Relaxed surfaces of ZrTiAs (I4/mmm)

Miller indices refer to the conventional cell with roughly a = 3.8 Å, c = 14.8 Å. A slab's termination, or an adsorbate's site, needn't be the most stable one. Unless it was free, the lattice is the bulk crystal's, which may come from another functional.

A (001) slab with N added as an adsorbate (4 As, 1 N, 4 Ti and 4 Zr atoms), relaxed in RPBE with the first 8 atoms held:
13
Lattice="3.8169 3.8169 0 -3.8169 3.8169 0 0 0 20.3606" pbc="T T F"
Zr 0 0 6.515
Zr 0 3.817 6.515
As -1.908 1.908 6.968
As 1.908 1.908 6.968
Ti 0 1.908 8.93
Ti -1.908 3.817 8.93
Ti 1.908 3.817 8.93
Ti 0 5.725 8.93
As -1.728 5.725 10.886
As 1.728 5.725 10.886
Zr 0 0.317 11.769
Zr 0 3.5 11.769
N 0 1.908 12.949

A (001) slab (4 As, 4 Ti and 4 Zr atoms), relaxed in RPBE with the first 8 atoms held:
12
Lattice="3.8169 3.8169 0 -3.8169 3.8169 0 0 0 20.3606" pbc="T T F"
Zr 0 0 6.515
Zr 0 3.817 6.515
As -1.908 1.908 6.968
As 1.908 1.908 6.968
Ti 0 1.908 8.93
Ti -1.908 3.817 8.93
Ti 1.908 3.817 8.93
Ti 0 5.725 8.93
As -1.908 1.908 10.898
As 1.908 1.908 10.898
Zr 0 0.001 11.339
Zr 0 3.816 11.339
